Relaxed structures from a DFT study of a free-standing (111) film of 5 cation layers cut from monoclinic (P21/c) Hf0.5Zr0.5O2; Hf and Zr in alternate planes, 1×2 cell, bare

They can include metastable forms, forms that only their symmetry keeps from distorting, and reference structures, such as a clean host or a free molecule. Many lattices were held, and may come from another functional. Learned potentials proposed many of the starting structures, and made any amorphous part.

A film (20 Hf, 80 O and 20 Zr atoms), relaxed in r2SCAN+rVV10:
120
Lattice="7.2949 0 0 -6.2597 13.4302 0 0 0 27.5" pbc="T T F"
O -1.123 6.083 6.999
O -4.253 12.798 6.999
O -0.327 1.212 7.323
O 1.757 5.381 7.276
O -3.456 7.927 7.323
O -1.373 12.096 7.276
O 3.465 2.082 7.528
O 0.335 8.797 7.528
Zr 1.642 1.053 7.94
Zr -1.488 7.768 7.94
Zr 5.214 0.654 7.998
Zr 2.084 7.369 7.998
Hf -0.122 4.85 8.222
Hf -3.252 11.566 8.222
Hf 3.181 4.099 8.285
Hf 0.051 10.815 8.285
O 1.265 3.231 8.62
O 5.247 4.111 8.638
O -1.865 9.946 8.62
O 2.117 10.826 8.638
O 0.148 6.632 9.14
O -2.982 13.347 9.14
O 3.112 5.939 9.275
O -0.018 12.654 9.275
O 5.506 1.62 9.785
O 2.376 8.335 9.785
O 1.107 0.957 10.005
O -2.023 7.672 10.005
O 3.269 3.392 10.205
O 0.139 10.108 10.205
O -0.156 4.408 10.406
O -3.286 11.123 10.406
Zr 5.28 3.406 10.724
Zr 2.15 10.121 10.724
Zr 1.358 2.93 10.847
Zr -1.772 9.645 10.847
Hf 6.532 0.224 11.014
Hf 3.402 6.939 11.014
Hf -0.481 6.487 11.135
Hf -3.61 13.202 11.134
O -2.375 5.509 11.457
O -5.505 12.225 11.457
O 1.511 6.524 11.638
O -1.619 13.239 11.638
O -0.466 2.2 11.856
O -3.596 8.915 11.856
O 2.403 1.52 12.112
O -0.727 8.235 12.112
O 1.852 3.96 12.571
O -1.278 10.675 12.571
O 4.679 3.243 12.815
O 1.549 9.958 12.815
O -0.414 5.61 13.071
O -3.544 12.325 13.071
O 3.466 6.675 13.243
O 0.337 13.39 13.243
Zr 1.571 5.69 13.62
Zr -1.559 12.405 13.62
Zr -2.322 5.198 13.684
Zr -5.452 11.914 13.684
Hf 2.821 2.544 13.842
Hf -0.309 9.259 13.842
Hf 6.219 2.046 13.899
Hf 3.089 8.761 13.899
O 4.316 1.088 14.269
O 1.186 7.803 14.269
O 0.916 2.117 14.417
O -2.214 8.832 14.417
O 3.111 4.483 14.728
O -0.019 11.198 14.728
O -1.316 3.767 14.955
O -4.446 10.482 14.955
O -1.867 6.207 15.418
O -4.997 12.922 15.418
O 0.955 5.521 15.685
O -2.175 12.237 15.685
O 6.286 1.2 15.845
O 3.156 7.915 15.845
O 2.861 2.25 16.061
O -0.269 8.965 16.061
Zr 0.97 1.252 16.388
Zr -2.16 7.967 16.388
Zr 4.391 0.801 16.502
Zr 1.261 7.516 16.502
Hf -0.863 4.799 16.679
Hf -3.993 11.514 16.679
Hf 2.507 4.322 16.797
Hf -0.622 11.037 16.797
O 0.639 3.352 17.121
O -2.491 10.067 17.121
O 4.529 4.328 17.294
O 1.399 11.043 17.294
O 2.518 0.049 17.535
O -0.612 6.764 17.535
O 2.334 6.113 17.719
O -0.796 12.828 17.719
O 4.706 1.781 18.249
O 1.576 8.496 18.249
O 0.348 1.093 18.4
O -2.782 7.808 18.4
O 2.555 3.642 18.841
O -0.575 10.357 18.841
O -0.791 4.531 18.913
O -3.921 11.246 18.913
Zr 0.639 2.881 19.342
Zr 4.606 3.635 19.254
Zr -2.491 9.596 19.342
Zr 1.476 10.35 19.254
Hf 5.721 0.36 19.49
Hf 2.591 7.075 19.49
Hf -1.13 6.66 19.55
Hf -4.26 13.375 19.55
O 4.315 5.701 19.996
O 1.185 12.416 19.996
O 0.826 6.507 20.155
O -2.304 13.222 20.155
O 6.041 2.321 20.259
O 2.911 9.036 20.259
O 1.688 1.657 20.501
O -1.442 8.373 20.501
